Relaxed structures from a DFT study of these cases:
- a single Ni adatom on monolayer WSe2
- a 2-atom Ni cluster on monolayer WSe2
- a 3-atom Ni cluster on monolayer WSe2
- a 4-atom Ni cluster on monolayer WSe2
- a 5-atom Ni cluster on monolayer WSe2
- a 6-atom Ni cluster on monolayer WSe2

They can include metastable forms and reference structures, such as a clean host or a free molecule. Learned potentials proposed many of the starting structures, and made any amorphous part.

A slab (Ni3Se32W16), relaxed in rev-vdW-DF2:
51
Lattice="13.2181 0 0 6.609 11.4472 0 0 0 21.8338" pbc="T T F"
Se 1.617 0.991 1.884
Se 8.297 0.991 1.884
Se 11.566 0.971 1.872
Se 9.897 3.837 1.934
Se 13.235 3.837 1.934
Se 4.957 6.642 1.933
Se 8.254 6.67 1.944
Se 11.566 6.704 1.946
Se 14.877 6.669 1.944
Se 6.612 9.514 1.904
Se 16.52 9.514 1.904
Se 3.362 3.751 2.018
Se 6.552 3.751 2.018
Se 9.918 9.547 2.054
Se 13.214 9.547 2.054
Se 4.957 0.897 2.24
W 8.277 2.859 3.643
W 11.566 2.865 3.586
W 14.854 2.859 3.643
W 3.304 5.709 3.63
W 6.61 5.709 3.63
W 9.925 5.735 3.627
W 13.207 5.734 3.627
W 4.957 8.576 3.594
W 8.212 8.573 3.636
W 14.92 8.573 3.636
W 16.556 11.439 3.562
W 19.793 11.439 3.562
W 3.051 0.004 3.713
W 6.862 0.004 3.713
W 4.957 2.872 3.818
W 11.566 8.487 3.751
Ni 11.566 10.835 4.863
Se 11.566 0.949 5.248
Se 9.945 3.83 5.292
Se 13.187 3.83 5.292
Se 4.957 6.683 5.294
Se 8.243 6.659 5.306
Se 14.889 6.659 5.306
Se 6.566 9.55 5.286
Se 16.566 9.55 5.286
Se 1.405 1.032 5.381
Se 8.508 1.032 5.381
Se 3.233 3.865 5.363
Se 6.681 3.865 5.363
Se 11.566 6.585 5.373
Se 9.795 9.347 5.502
Se 13.337 9.347 5.502
Se 4.957 1.412 6.172
Ni 3.17 0.073 6.322
Ni 6.743 0.073 6.322

A slab (Ni3Se32W16), relaxed in PBEsol:
51
Lattice="13.0828 0 0 6.5414 11.33 0 0 0 21.6103" pbc="T T F"
Se 1.633 0.955 1.927
Se 11.45 0.956 1.927
Se 4.895 6.606 1.926
Se 8.188 6.606 1.927
Se 6.542 9.441 1.919
Se 9.82 9.434 1.927
Se 16.345 9.434 1.926
Se 4.917 0.951 2.008
Se 8.165 0.951 2.008
Se 3.283 3.769 1.973
Se 6.542 3.763 2.008
Se 9.8 3.769 1.974
Se 13.082 3.779 1.954
Se 11.449 6.608 1.953
Se 14.716 6.608 1.952
Se 13.082 9.456 1.973
W 13.082 0.002 3.597
W 1.631 2.825 3.627
W 11.451 2.825 3.629
W 3.275 5.672 3.626
W 6.542 5.718 3.612
W 9.808 5.672 3.627
W 13.083 5.665 3.63
W 4.905 8.497 3.597
W 8.178 8.496 3.598
W 11.439 8.498 3.627
W 14.726 8.497 3.626
W 9.767 11.304 3.613
W 16.399 11.304 3.612
W 4.888 2.842 3.663
W 8.195 2.843 3.663
W 13.082 11.309 3.663
Se 1.608 0.933 5.29
Se 11.475 0.932 5.291
Se 13.084 3.773 5.299
Se 4.902 6.638 5.289
Se 8.181 6.637 5.291
Se 11.444 6.611 5.299
Se 14.722 6.611 5.299
Se 6.541 9.442 5.266
Se 9.79 9.424 5.29
Se 16.376 9.423 5.289
Se 4.776 0.869 5.354
Se 8.307 0.869 5.354
Se 3.185 3.826 5.37
Se 9.898 3.827 5.372
Se 6.541 3.927 5.354
Se 13.083 9.343 5.37
Ni 6.542 0.047 6.34
Ni 4.947 2.809 6.34
Ni 8.136 2.809 6.34

A slab (Ni3Se32W16, net moment 2 μB), relaxed in rev-vdW-DF2:
51
Lattice="13.2181 0 0 6.609 11.4472 0 0 0 21.8338" pbc="T T F"
Se 1.63 0.974 1.938
Se 9.919 9.51 1.938
Se 8.243 0.95 2.014
Se 4.973 0.963 2.033
Se 11.551 0.957 1.957
Se 3.333 3.811 2.027
Se 6.596 3.802 2.014
Se 9.912 3.815 1.971
Se 13.234 3.825 1.989
Se 4.944 6.672 1.979
Se 8.257 6.663 1.957
Se 11.582 6.687 1.989
Se 14.882 6.684 2.01
Se 6.595 9.531 1.953
Se 16.512 9.53 1.979
Se 13.228 9.566 2.027
W 13.21 0.001 3.627
W 8.258 8.578 3.627
W 9.841 11.405 3.603
W 6.624 0 3.722
W 1.658 2.847 3.672
W 4.964 2.875 3.722
W 8.277 2.871 3.675
W 11.568 2.86 3.651
W 3.321 5.73 3.691
W 6.601 5.745 3.655
W 9.913 5.726 3.651
W 13.225 5.727 3.678
W 11.556 8.598 3.672
W 14.884 8.597 3.691
W 18.171 8.583 3.656
W 16.537 11.43 3.655
Se 1.623 0.928 5.328
Se 4.806 0.867 5.33
Se 11.583 0.948 5.327
Se 9.944 3.833 5.342
Se 13.213 3.806 5.343
Se 8.265 6.696 5.327
Se 11.555 6.678 5.343
Se 6.614 9.542 5.312
Se 9.877 9.527 5.328
Se 8.373 1.003 5.404
Se 3.251 3.844 5.439
Se 6.708 3.888 5.404
Se 4.971 6.694 5.36
Se 14.875 6.68 5.365
Se 13.216 9.479 5.438
Se 16.544 9.543 5.36
Ni 6.572 0.152 6.5
Ni 5.071 2.754 6.5
Ni 6.139 1.637 8.179

A slab (Ni4Se32W16), relaxed in r2SCAN+rVV10:
52
Lattice="13.1976 0 0 6.5988 11.4295 0 0 0 21.8" pbc="T T F"
Se 4.954 0.949 2.027
Se 8.244 0.949 2.028
Se 1.649 0.958 1.962
Se 11.548 0.959 1.963
Se 3.301 3.813 1.998
Se 9.898 3.813 1.997
Se 13.197 3.815 1.978
Se 4.951 6.661 2.002
Se 8.248 6.662 2.002
Se 11.547 6.67 1.986
Se 14.848 6.673 1.988
Se 6.599 9.517 1.968
Se 9.898 9.517 1.968
Se 13.201 9.538 2.012
Se 16.494 9.515 1.971
Se 6.6 3.814 2.067
W 13.196 0 3.627
W 11.555 2.852 3.647
W 14.838 2.852 3.646
W 13.196 5.715 3.649
W 8.246 8.584 3.644
W 18.148 8.581 3.645
W 9.858 11.405 3.641
W 16.536 11.406 3.644
W 4.898 2.851 3.674
W 8.299 2.851 3.674
W 9.907 5.715 3.661
W 16.487 5.714 3.662
W 6.598 5.77 3.676
W 11.537 8.573 3.654
W 14.856 8.573 3.661
W 13.196 11.416 3.682
Se 1.621 0.947 5.304
Se 11.576 0.948 5.306
Se 6.6 3.815 5.34
Se 13.198 3.805 5.309
Se 11.561 6.672 5.316
Se 14.835 6.668 5.317
Se 6.599 9.535 5.304
Se 9.887 9.52 5.314
Se 16.513 9.521 5.317
Se 4.825 0.888 5.381
Se 8.373 0.887 5.383
Se 3.207 3.85 5.386
Se 9.99 3.852 5.386
Se 4.862 6.733 5.377
Se 8.337 6.733 5.376
Se 13.195 9.441 5.387
Ni 6.601 5.748 6.343
Ni 6.599 0.049 6.353
Ni 4.95 2.842 6.385
Ni 8.248 2.84 6.386

A slab (Ni4Se32W16), relaxed in r2SCAN+rVV10:
52
Lattice="13.1976 0 0 6.5988 11.4295 0 0 0 21.8" pbc="T T F"
Se 1.649 0.953 2.007
Se 4.937 0.962 2.037
Se 8.272 0.969 1.95
Se 11.562 0.96 1.979
Se 3.295 3.81 2.011
Se 6.594 3.811 1.999
Se 9.903 3.825 1.989
Se 13.202 3.821 1.996
Se 4.946 6.658 1.984
Se 8.249 6.656 1.985
Se 11.543 6.684 2.027
Se 14.847 6.655 1.983
Se 6.596 9.531 1.974
Se 9.906 9.521 2.04
Se 13.192 9.496 2.004
Se 16.503 9.521 1.966
W 9.903 0.005 3.629
W 8.259 2.85 3.647
W 8.206 8.549 3.649
W 14.874 8.547 3.644
W 4.95 8.571 3.638
W 13.268 11.424 3.617
W 3.261 0.003 3.678
W 4.946 2.901 3.667
W 11.547 2.86 3.651
W 14.838 2.855 3.67
W 6.594 5.719 3.656
W 9.884 5.715 3.673
W 13.206 5.723 3.671
W 16.494 5.725 3.663
W 11.559 8.567 3.695
W 19.788 11.424 3.659
Se 5.032 0.892 5.292
Se 8.282 0.958 5.314
Se 11.533 0.951 5.31
Se 9.901 3.797 5.32
Se 13.183 3.814 5.324
Se 4.949 6.675 5.318
Se 8.232 6.663 5.328
Se 14.853 6.678 5.332
Se 6.572 9.519 5.317
Se 16.518 9.529 5.299
Se 1.563 0.998 5.398
Se 6.671 3.847 5.374
Se 3.228 3.855 5.375
Se 11.548 6.586 5.402
Se 9.771 9.476 5.392
Se 13.311 9.556 5.367
Ni 4.935 2.785 6.343
Ni 3.336 0.036 6.405
Ni 11.57 8.634 6.357
Ni 12.298 10.953 6.904

A slab (Ni4Se32W16, net moment 2 μB), relaxed in r2SCAN+rVV10:
52
Lattice="13.1976 0 0 6.5988 11.4295 0 0 0 21.8" pbc="T T F"
Se 4.961 6.636 1.949
Se 16.475 9.55 1.949
Se 1.642 0.941 2.038
Se 11.566 0.95 2.037
Se 4.944 0.95 2.007
Se 8.256 0.963 2.012
Se 3.315 3.804 1.962
Se 6.611 3.811 2.012
Se 9.901 3.81 2.025
Se 13.175 3.808 1.978
Se 11.536 6.65 1.977
Se 8.253 6.685 2.036
Se 14.84 6.663 1.958
Se 6.619 9.536 2.031
Se 9.884 9.523 2.038
Se 13.201 9.54 1.962
W 14.844 2.909 3.63
W 3.3 5.711 3.62
W 13.194 5.713 3.638
W 11.591 8.544 3.63
W 18.083 8.535 3.591
W 14.844 8.574 3.621
W 3.319 0.011 3.691
W 13.19 0.009 3.708
W 4.947 2.859 3.662
W 8.252 2.86 3.685
W 11.559 2.862 3.687
W 6.59 5.722 3.671
W 9.908 5.722 3.684
W 8.252 8.561 3.708
W 13.198 11.427 3.661
W 16.499 11.418 3.671
Se 8.247 0.942 5.332
Se 3.296 3.838 5.305
Se 6.589 3.814 5.333
Se 9.906 3.816 5.347
Se 13.21 3.837 5.326
Se 4.915 6.664 5.3
Se 11.576 6.664 5.325
Se 14.851 6.669 5.282
Se 6.448 9.437 5.307
Se 13.22 9.508 5.305
Se 16.478 9.497 5.3
Se 4.979 0.969 5.351
Se 11.499 0.973 5.425
Se 1.685 1.075 5.357
Se 8.244 6.614 5.425
Se 10.022 9.493 5.357
Ni 8.202 8.727 6.468
Ni 6.71 11.312 6.468
Ni 9.164 11.005 6.837
Ni 7.673 10.145 8.273

A slab (Ni4Se32W16, net moment 2 μB), relaxed in r2SCAN+rVV10:
52
Lattice="13.1976 0 0 6.5988 11.4295 0 0 0 21.8" pbc="T T F"
Se 1.664 0.944 2.033
Se 4.929 0.942 2.039
Se 8.243 0.953 1.99
Se 11.552 0.952 1.995
Se 3.295 3.807 1.985
Se 6.603 3.808 1.98
Se 9.899 3.809 1.995
Se 13.2 3.806 1.995
Se 4.949 6.668 1.983
Se 8.253 6.664 1.98
Se 11.544 6.672 1.989
Se 14.848 6.656 1.973
Se 6.598 9.53 1.986
Se 9.897 9.548 2.039
Se 13.193 9.527 2.016
Se 16.507 9.529 1.974
W 3.297 5.711 3.649
W 6.603 5.713 3.644
W 14.88 8.553 3.637
W 3.288 0.008 3.715
W 6.616 0.013 3.676
W 1.657 2.872 3.67
W 4.95 2.887 3.656
W 8.247 2.857 3.658
W 11.549 2.857 3.661
W 9.899 5.717 3.658
W 13.198 5.72 3.651
W 4.951 8.576 3.651
W 8.223 8.556 3.655
W 11.546 8.551 3.675
W 6.59 11.416 3.67
W 16.494 11.427 3.652
Se 11.531 0.95 5.324
Se 8.267 0.958 5.337
Se 3.304 3.823 5.333
Se 6.604 3.828 5.322
Se 9.897 3.811 5.322
Se 13.192 3.826 5.323
Se 11.552 6.649 5.337
Se 4.949 6.666 5.307
Se 8.236 6.653 5.322
Se 14.856 6.664 5.316
Se 6.59 9.514 5.333
Se 13.235 9.503 5.3
Se 16.503 9.519 5.317
Se 1.544 1.014 5.403
Se 5.034 1.033 5.39
Se 9.871 9.411 5.389
Ni 3.27 0.017 6.364
Ni 12.774 9.766 7.514
Ni 5.177 0.296 7.683
Ni 10.577 9.649 7.676

A slab (Ni4Se32W16), relaxed in r2SCAN+rVV10:
52
Lattice="13.1976 0 0 6.5988 11.4295 0 0 0 21.8" pbc="T T F"
Se 11.546 0.925 1.945
Se 1.657 0.951 1.965
Se 4.955 0.958 1.982
Se 8.243 0.96 2
Se 3.311 3.812 1.982
Se 6.597 3.81 2.009
Se 9.881 3.818 2.037
Se 13.22 3.832 2.001
Se 4.942 6.658 1.991
Se 8.251 6.664 2.007
Se 11.553 6.659 2.045
Se 14.829 6.66 2.028
Se 6.601 9.511 1.975
Se 9.894 9.524 1.974
Se 13.203 9.53 1.986
Se 16.487 9.515 1.984
W 3.301 -0.001 3.639
W 1.681 2.849 3.643
W 11.587 2.8 3.613
W 4.947 8.57 3.647
W 6.597 11.425 3.628
W 16.509 11.424 3.644
W 6.592 0.002 3.657
W 4.939 2.85 3.663
W 8.21 2.841 3.671
W 3.299 5.702 3.668
W 6.594 5.722 3.667
W 9.875 5.742 3.685
W 13.208 5.706 3.699
W 8.25 8.581 3.656
W 11.545 8.617 3.654
W 14.842 8.584 3.669
Se 1.655 0.935 5.297
Se 4.941 0.947 5.321
Se 11.559 0.923 5.309
Se 3.293 3.8 5.331
Se 10.009 3.763 5.308
Se 4.939 6.679 5.322
Se 6.592 9.539 5.306
Se 13.195 9.541 5.329
Se 16.511 9.53 5.317
Se 9.887 9.55 5.319
Se 8.254 0.871 5.377
Se 13.216 3.695 5.372
Se 6.52 3.854 5.379
Se 8.154 6.725 5.398
Se 14.928 6.715 5.402
Se 11.526 6.8 5.407
Ni 8.302 2.911 6.333
Ni 9.866 5.671 6.399
Ni 13.174 5.674 6.352
Ni 11.517 3.985 6.944

A slab (Ni4Se32W16), relaxed in r2SCAN+rVV10:
52
Lattice="13.1976 0 0 6.5988 11.4295 0 0 0 21.8" pbc="T T F"
Se 1.637 0.96 2.034
Se 4.956 0.973 1.961
Se 8.241 0.973 1.962
Se 11.561 0.96 2.034
Se 3.291 3.805 2.021
Se 6.599 3.814 2.014
Se 9.907 3.805 2.021
Se 13.198 3.795 2.034
Se 4.953 6.665 2.014
Se 8.245 6.665 2.014
Se 11.527 6.663 1.961
Se 14.868 6.663 1.961
Se 6.599 9.534 2.021
Se 9.884 9.508 1.962
Se 13.197 9.525 1.954
Se 16.511 9.508 1.962
W 6.599 0.004 3.623
W 13.198 5.775 3.623
W 11.544 8.57 3.623
W 14.851 8.57 3.623
W 9.95 11.399 3.623
W 16.445 11.4 3.623
W 4.947 2.849 3.672
W 8.251 2.849 3.673
W 1.668 2.868 3.695
W 11.529 2.868 3.695
W 6.599 5.715 3.683
W 9.907 5.717 3.672
W 16.488 5.717 3.673
W 8.255 8.578 3.672
W 18.14 8.578 3.673
W 6.599 11.408 3.695
Se 1.775 0.88 5.341
Se 4.974 0.931 5.312
Se 8.224 0.931 5.313
Se 11.423 0.88 5.341
Se 6.599 3.801 5.337
Se 13.197 3.954 5.341
Se 4.941 6.672 5.337
Se 8.257 6.672 5.337
Se 11.554 6.699 5.312
Se 14.841 6.699 5.312
Se 9.929 9.514 5.312
Se 13.198 9.524 5.28
Se 16.466 9.514 5.312
Se 3.355 3.842 5.414
Se 9.842 3.842 5.414
Se 6.599 9.46 5.414
Ni 13.198 0.121 6.437
Ni 11.653 2.797 6.437
Ni 14.741 2.796 6.437
Ni 13.197 1.905 7.938

A slab (Ni4Se32W16, net moment 2 μB), relaxed in r2SCAN+rVV10:
52
Lattice="13.1976 0 0 6.5988 11.4295 0 0 0 21.8" pbc="T T F"
Se 1.643 0.924 1.947
Se 3.321 3.83 1.947
Se 4.964 0.944 1.967
Se 8.258 0.943 1.993
Se 11.538 0.972 2.035
Se 6.61 3.813 1.965
Se 9.916 3.797 2.031
Se 13.178 3.821 2.036
Se 4.935 6.676 1.999
Se 8.246 6.669 1.973
Se 11.568 6.658 2.031
Se 14.826 6.666 2.035
Se 6.584 9.532 1.999
Se 9.901 9.513 1.965
Se 13.21 9.521 1.993
Se 16.485 9.532 2.024
W 1.711 2.822 3.595
W 4.955 2.861 3.622
W 6.599 5.714 3.643
W 8.249 8.572 3.643
W 9.898 11.423 3.622
W 0.011 0.009 3.666
W 9.885 0.012 3.689
W 8.224 2.84 3.652
W 11.543 2.848 3.713
W 3.297 5.7 3.666
W 9.874 5.729 3.654
W 13.203 5.724 3.713
W 11.55 8.602 3.652
W 14.83 8.578 3.689
W 18.142 8.575 3.672
W 13.203 11.426 3.655
Se 1.683 0.947 5.303
Se 4.942 0.957 5.29
Se 8.227 0.957 5.342
Se 13.345 3.725 5.322
Se 3.321 3.784 5.303
Se 6.577 3.806 5.306
Se 4.957 6.657 5.32
Se 8.222 6.682 5.318
Se 6.612 9.523 5.32
Se 9.891 9.546 5.306
Se 13.183 9.541 5.342
Se 16.494 9.526 5.344
Se 11.556 0.892 5.413
Se 9.794 3.854 5.387
Se 11.458 6.736 5.387
Se 14.904 6.69 5.413
Ni 11.573 2.955 6.474
Ni 13.126 5.644 6.474
Ni 10.951 5.107 7.194
Ni 12.612 4.146 8.281

A slab (Ni4Se32W16), relaxed in r2SCAN+rVV10:
52
Lattice="13.1976 0 0 6.5988 11.4295 0 0 0 21.8" pbc="T T F"
Se 11.547 0.948 1.94
Se 1.583 0.965 1.879
Se 8.315 0.965 1.879
Se 3.256 3.86 1.88
Se 6.642 3.861 1.879
Se 8.245 6.669 1.94
Se 14.851 6.669 1.94
Se 9.876 9.461 1.879
Se 13.22 9.462 1.88
Se 9.899 3.81 1.962
Se 13.197 3.81 1.962
Se 4.949 6.675 1.953
Se 11.548 6.667 1.962
Se 6.592 9.521 1.953
Se 16.503 9.521 1.953
Se 4.949 0.952 2.087
W 4.95 3.09 3.534
W 9.695 11.312 3.533
W 13.4 11.314 3.534
W 9.91 0.007 3.611
W 13.186 0.007 3.61
W 1.677 2.841 3.603
W 8.221 2.841 3.603
W 11.548 2.841 3.615
W 6.61 5.721 3.611
W 9.884 5.723 3.615
W 13.211 5.723 3.615
W 16.485 5.721 3.61
W 4.949 8.572 3.62
W 8.248 8.558 3.61
W 11.548 8.604 3.603
W 14.847 8.558 3.61
Ni 4.947 0.951 4.503
Se 11.548 0.948 5.289
Se 1.633 0.97 5.312
Se 8.265 0.971 5.312
Se 3.276 3.815 5.311
Se 6.623 3.815 5.312
Se 9.892 3.806 5.262
Se 13.203 3.806 5.262
Se 4.949 6.67 5.277
Se 8.245 6.669 5.289
Se 11.548 6.674 5.262
Se 14.851 6.669 5.289
Se 6.596 9.523 5.277
Se 9.905 9.501 5.312
Se 13.191 9.502 5.312
Se 16.499 9.523 5.277
Ni 3.712 0.238 6.298
Ni 6.188 0.239 6.295
Ni 4.95 2.382 6.295
Se 4.951 0.954 8.085

A slab (Ni4Se32W16, net moment 2 μB), relaxed in PBEsol:
52
Lattice="13.0828 0 0 6.5414 11.33 0 0 0 21.6103" pbc="T T F"
Se 3.27 3.769 1.941
Se 6.544 3.771 1.942
Se 4.909 6.608 1.937
Se 8.183 6.61 1.942
Se 14.72 6.596 1.925
Se 6.547 9.445 1.941
Se 16.366 9.446 1.925
Se 1.655 0.933 2
Se 4.88 0.926 2.015
Se 8.162 0.942 1.953
Se 11.451 0.944 1.95
Se 9.811 3.778 1.955
Se 13.085 3.774 1.95
Se 11.442 6.623 1.953
Se 13.077 9.445 1.974
Se 9.815 9.473 2.015
W 8.174 2.831 3.626
W 11.448 2.832 3.625
W 4.904 2.862 3.627
W 14.726 2.853 3.634
W 3.27 5.66 3.61
W 6.545 5.663 3.609
W 9.812 5.668 3.627
W 13.084 5.671 3.614
W 4.91 8.501 3.611
W 8.15 8.485 3.627
W 14.751 8.478 3.594
W 16.348 11.326 3.613
W 19.61 11.313 3.634
W 3.255 0.009 3.706
W 6.557 0 3.655
W 11.455 8.484 3.655
Se 8.198 0.947 5.313
Se 11.424 0.94 5.294
Se 3.274 3.794 5.309
Se 6.547 3.797 5.297
Se 9.812 3.776 5.295
Se 13.075 3.799 5.294
Se 4.906 6.609 5.277
Se 8.162 6.594 5.297
Se 11.456 6.59 5.313
Se 14.73 6.606 5.284
Se 6.528 9.431 5.309
Se 13.138 9.409 5.291
Se 16.362 9.433 5.284
Se 1.499 1.022 5.375
Se 4.996 1.022 5.378
Se 9.789 9.325 5.378
Ni 3.198 0.042 6.359
Ni 12.737 9.642 7.488
Ni 5.17 0.257 7.593
Ni 10.538 9.555 7.592

A slab (Ni4Se32W16, net moment 2 μB), relaxed in rev-vdW-DF2:
52
Lattice="13.2181 0 0 6.609 11.4472 0 0 0 21.8338" pbc="T T F"
Se 1.671 0.943 2.03
Se 4.933 0.94 2.04
Se 8.251 0.952 1.981
Se 11.57 0.954 1.982
Se 3.302 3.811 1.972
Se 6.612 3.811 1.968
Se 9.915 3.815 1.983
Se 13.22 3.812 1.982
Se 4.957 6.677 1.969
Se 8.266 6.678 1.968
Se 11.562 6.687 1.98
Se 14.872 6.666 1.959
Se 6.612 9.544 1.972
Se 13.214 9.542 2.004
Se 16.534 9.544 1.959
Se 9.914 9.567 2.04
W 6.612 5.722 3.646
W 14.904 8.566 3.637
W 3.292 0.007 3.739
W 6.626 0.005 3.688
W 4.956 2.893 3.663
W 8.259 2.861 3.662
W 11.566 2.861 3.664
W 14.878 2.881 3.674
W 3.303 5.719 3.652
W 9.913 5.726 3.661
W 13.219 5.729 3.654
W 4.96 8.589 3.652
W 8.234 8.57 3.663
W 11.57 8.568 3.688
W 16.518 11.444 3.655
W 19.814 11.43 3.674
Se 11.545 0.95 5.343
Se 6.616 3.836 5.342
Se 9.912 3.817 5.341
Se 13.211 3.836 5.343
Se 4.958 6.677 5.325
Se 8.248 6.661 5.342
Se 14.88 6.674 5.334
Se 13.264 9.513 5.332
Se 16.531 9.532 5.334
Se 1.526 1.027 5.422
Se 5.048 1.033 5.418
Se 8.281 0.96 5.357
Se 3.309 3.83 5.355
Se 11.571 6.657 5.357
Se 9.891 9.421 5.417
Se 6.598 9.528 5.355
Ni 3.252 0.031 6.419
Ni 12.815 9.771 7.568
Ni 5.19 0.294 7.727
Ni 10.6 9.663 7.722

A slab (Ni4Se32W16), relaxed in PBEsol:
52
Lattice="13.0828 0 0 6.5414 11.33 0 0 0 21.6103" pbc="T T F"
Se 4.911 0.961 1.924
Se 8.171 0.961 1.924
Se 11.43 6.605 1.924
Se 14.736 6.605 1.924
Se 9.8 9.429 1.924
Se 13.083 9.442 1.917
Se 16.366 9.429 1.924
Se 1.623 0.952 2.004
Se 11.46 0.952 2.004
Se 3.262 3.772 1.972
Se 6.541 3.78 1.967
Se 9.821 3.772 1.972
Se 13.083 3.762 2.004
Se 4.909 6.608 1.967
Se 8.174 6.608 1.967
Se 6.541 9.452 1.972
W 6.541 0.004 3.594
W 4.902 2.825 3.635
W 8.18 2.825 3.635
W 6.541 5.665 3.642
W 9.82 5.666 3.635
W 13.083 5.725 3.602
W 16.345 5.666 3.635
W 8.181 8.504 3.635
W 11.444 8.495 3.594
W 14.722 8.495 3.594
W 17.984 8.504 3.635
W 9.864 11.3 3.602
W 16.302 11.3 3.602
W 1.663 2.848 3.663
W 11.42 2.849 3.663
W 6.541 11.298 3.663
Se 1.757 0.874 5.32
Se 4.932 0.928 5.291
Se 8.151 0.928 5.291
Se 11.326 0.874 5.32
Se 6.541 3.768 5.307
Se 13.083 3.917 5.32
Se 4.899 6.613 5.307
Se 8.184 6.613 5.306
Se 11.449 6.64 5.291
Se 14.717 6.64 5.291
Se 9.839 9.427 5.291
Se 13.083 9.442 5.26
Se 16.326 9.428 5.291
Se 3.35 3.822 5.39
Se 9.733 3.822 5.39
Se 6.541 9.351 5.39
Ni 13.083 0.079 6.391
Ni 11.516 2.793 6.391
Ni 14.65 2.793 6.391
Ni 13.083 1.888 7.82

A slab (Ni4Se32W16), relaxed in rev-vdW-DF2:
52
Lattice="13.2181 0 0 6.609 11.4472 0 0 0 21.8338" pbc="T T F"
Se 13.218 9.539 1.948
Se 1.641 0.96 2.032
Se 4.963 0.97 1.953
Se 8.255 0.97 1.953
Se 11.577 0.96 2.032
Se 3.296 3.811 2.003
Se 6.609 3.818 1.997
Se 9.922 3.811 2.003
Se 13.218 3.803 2.032
Se 4.959 6.676 1.997
Se 8.259 6.676 1.997
Se 11.548 6.675 1.953
Se 14.888 6.675 1.953
Se 6.609 9.549 2.003
Se 9.903 9.525 1.953
Se 16.534 9.526 1.953
W 6.609 0.004 3.633
W 13.218 5.785 3.637
W 11.562 8.583 3.633
W 14.874 8.583 3.633
W 9.967 11.416 3.637
W 16.469 11.416 3.637
W 1.679 2.877 3.701
W 4.954 2.854 3.673
W 8.264 2.854 3.674
W 11.539 2.877 3.701
W 6.609 5.723 3.68
W 9.922 5.725 3.673
W 16.514 5.725 3.674
W 8.267 8.592 3.673
W 18.169 8.592 3.674
W 6.609 11.416 3.701
Se 4.982 0.937 5.337
Se 8.236 0.937 5.337
Se 11.568 6.707 5.337
Se 14.868 6.708 5.337
Se 9.94 9.526 5.337
Se 13.218 9.539 5.307
Se 16.495 9.526 5.337
Se 1.772 0.885 5.363
Se 11.446 0.885 5.362
Se 6.609 3.808 5.353
Se 3.378 3.858 5.436
Se 9.84 3.858 5.436
Se 13.218 3.954 5.362
Se 4.95 6.681 5.353
Se 8.268 6.681 5.353
Se 6.609 9.454 5.435
Ni 13.218 0.093 6.468
Ni 11.646 2.815 6.468
Ni 14.79 2.815 6.468
Ni 13.218 1.908 7.937

A slab (Ni5Se32W16, net moment 2 μB), relaxed in r2SCAN+rVV10:
53
Lattice="13.1976 0 0 6.5988 11.4295 0 0 0 21.8" pbc="T T F"
Se 9.852 9.558 1.944
Se 4.966 0.942 2.024
Se 8.245 0.947 2.02
Se 1.649 0.98 2.026
Se 11.556 0.98 2.016
Se 3.312 3.77 2.002
Se 6.598 3.789 1.999
Se 9.897 3.782 1.999
Se 11.55 6.624 1.971
Se 14.848 6.639 2.002
Se 4.965 6.677 1.965
Se 8.241 6.663 1.967
Se 6.583 9.544 1.991
Se 13.193 9.535 1.99
Se 16.516 9.551 1.986
Se 13.202 3.831 2.054
W 3.358 5.686 3.626
W 6.598 5.711 3.639
W 9.875 5.692 3.635
W 8.237 8.577 3.634
W 11.469 8.553 3.578
W 14.88 8.57 3.626
W 6.607 0.002 3.679
W 9.91 0.012 3.673
W 13.195 0.008 3.674
W 4.964 2.845 3.685
W 1.66 2.875 3.705
W 8.241 2.861 3.675
W 11.54 2.873 3.697
W 13.182 5.739 3.692
W 4.949 8.569 3.653
W 9.897 11.421 3.669
Se 13.14 9.372 5.238
Se 1.653 0.947 5.342
Se 11.561 0.959 5.349
Se 3.328 3.82 5.345
Se 6.604 3.824 5.335
Se 9.882 3.828 5.342
Se 4.975 6.663 5.315
Se 8.233 6.668 5.296
Se 11.419 6.731 5.342
Se 14.99 6.689 5.299
Se 6.6 9.517 5.318
Se 9.881 9.515 5.304
Se 4.924 0.944 5.405
Se 8.314 0.979 5.396
Se 13.197 3.818 5.422
Se 16.49 9.555 5.357
Ni 13.208 5.973 6.411
Ni 13.292 11.213 6.404
Ni 13.092 8.52 7.322
Ni 15.088 9.566 7.262
Ni 14.985 7.299 7.538

A slab (Ni5Se32W16, net moment 2 μB), relaxed in r2SCAN+rVV10:
53
Lattice="13.1976 0 0 6.5988 11.4295 0 0 0 21.8" pbc="T T F"
Se 1.654 0.939 1.988
Se 11.545 0.939 1.988
Se 4.935 0.959 1.967
Se 8.258 0.953 1.972
Se 3.297 3.819 1.974
Se 6.598 3.82 1.98
Se 9.898 3.815 1.971
Se 13.198 3.801 1.959
Se 4.947 6.668 1.994
Se 8.249 6.671 1.99
Se 11.543 6.694 2.026
Se 14.855 6.69 2.023
Se 6.602 9.512 2
Se 9.92 9.511 2.035
Se 16.485 9.513 2.022
Se 13.19 9.506 2.066
W 6.586 0.063 3.64
W 4.943 2.86 3.638
W 8.251 2.859 3.637
W 11.548 2.857 3.636
W 14.845 2.857 3.636
W 13.199 5.683 3.632
W 3.312 0.013 3.663
W 9.89 0.005 3.663
W 3.316 5.704 3.664
W 6.599 5.718 3.656
W 9.88 5.702 3.653
W 4.952 8.557 3.668
W 8.246 8.557 3.671
W 11.527 8.56 3.726
W 14.87 8.566 3.701
W 6.598 11.423 3.656
Se 1.645 0.968 5.311
Se 4.944 0.987 5.324
Se 8.249 0.98 5.316
Se 11.553 0.966 5.31
Se 3.305 3.793 5.311
Se 6.599 3.808 5.303
Se 9.893 3.795 5.306
Se 13.198 3.784 5.305
Se 4.955 6.657 5.333
Se 8.247 6.654 5.333
Se 6.599 9.523 5.325
Se 11.566 6.551 5.379
Se 14.833 6.558 5.386
Se 9.807 9.581 5.407
Se 16.585 9.572 5.397
Se 13.206 9.669 5.367
Ni 14.85 8.562 6.393
Ni 11.548 8.582 6.465
Ni 13.196 6.97 7.195
Ni 13.207 9.173 8.033
Ni 11.621 7.753 8.635
